Relaxed crystal structures

Cs2NaVO4 (P21/m), relaxed in PBE:
{"group": "P2_1/m", "cell": {"a": 6.177, "b": 6.266, "c": 8.408, "beta": 93.3}, "sites": [["Cs", "2e", 0.1445, 0.25, 0.1803], ["Cs", "2e", 0.7014, 0.25, 0.4846], ["Na", "2e", 0.626, 0.25, 0.9715], ["V", "2e", 0.201, 0.25, 0.7589], ["O", "2e", 0.2012, 0.25, 0.5539], ["O", "2e", 0.9355, 0.25, 0.8165], ["O", "4f", 0.3356, 0.0267, 0.8356]]}

Cs2TeO3 (P-3), relaxed in PBE:
{"group": "P-3", "cell": {"a": 6.935, "c": 8.108}, "sites": [["Cs", "1a", 0, 0, 0], ["Cs", "1b", 0, 0, 0.5], ["Cs", "2d", "1/3", "2/3", 0.6398], ["Te", "2d", "1/3", "2/3", 0.1675], ["O", "6g", 0.137, 0.3935, 0.2697]]}

Cs3AsO4 (Pmmn), relaxed in PBE:
{"group": "Pmmn", "origin": 2, "cell": {"a": 6.511, "b": 8.975, "c": 6.753}, "sites": [["Cs", "2a", 0.25, 0.25, 0.224], ["Cs", "4e", 0.25, 0.0056, 0.7271], ["As", "2b", 0.25, 0.75, 0.2996], ["O", "4e", 0.25, 0.5905, 0.1581], ["O", "4f", 0.536, 0.25, 0.5475]]}

Cs2CrO4 (C2/m), relaxed in PBE:
{"group": "C2/m", "cell": {"a": 13.563, "b": 6.327, "c": 8.359, "beta": 116.72}, "sites": [["Cs", "4i", 0.535, 0, 0.2556], ["Cs", "4i", 0.8454, 0, 0.2463], ["Cr", "4i", 0.1823, 0, 0.2205], ["O", "4i", 0.3188, 0, 0.3434], ["O", "4i", 0.1181, 0, 0.349], ["O", "8j", 0.1473, 0.2143, 0.0925]]}

Cs2CrO4 (P-3m1), relaxed in PBE:
{"group": "P-3m1", "cell": {"a": 6.524, "c": 9}, "sites": [["Cs", "1a", 0, 0, 0], ["Cs", "1b", 0, 0, 0.5], ["Cs", "2d", "1/3", "2/3", 0.7917], ["Cr", "2d", "1/3", "2/3", 0.2882], ["O", "2d", "1/3", "2/3", 0.4706], ["O", "6i", 0.1945, 0.8055, 0.2265]]}

Cs2CrO4 (Cmcm), no spin, relaxed in PBE:
{"group": "Cmcm", "cell": {"a": 6.687, "b": 11.245, "c": 8.929}, "sites": [["Cs", "4a", 0, 0, 0], ["Cs", "4c", 0, 0.3162, 0.25], ["Cr", "4c", 0, 0.6502, 0.25], ["O", "8f", 0, 0.2645, 0.5993], ["O", "8g", 0.2025, 0.5638, 0.25]]}

Cs2ZrO3 (Cmcm), relaxed in PBE:
{"group": "Cmcm", "cell": {"a": 11.469, "b": 7.812, "c": 5.997}, "sites": [["Cs", "8g", 0.3372, 0.1462, 0.25], ["Zr", "4c", 0, 0.0826, 0.25], ["O", "8e", 0.1171, 0, 0], ["O", "4c", 0, 0.3291, 0.25]]}

CsGaO2 (I-42d), relaxed in PBE:
{"group": "I-42d", "cell": {"a": 5.973, "c": 8.238}, "sites": [["Cs", "4b", 0, 0, 0.5], ["Ga", "4a", 0, 0, 0], ["O", "8d", 0.081, 0.25, 0.125]]}

CsVO3 (Pbcm), relaxed in PBE:
{"group": "Pbcm", "cell": {"a": 5.927, "b": 13.323, "c": 5.751}, "sites": [["Cs", "4d", 0.8117, 0.3997, 0.25], ["V", "4d", 0.3679, 0.1746, 0.25], ["O", "4d", 0.0985, 0.1417, 0.25], ["O", "4d", 0.525, 0.0727, 0.25], ["O", "4c", 0.4435, 0.25, 0]]}
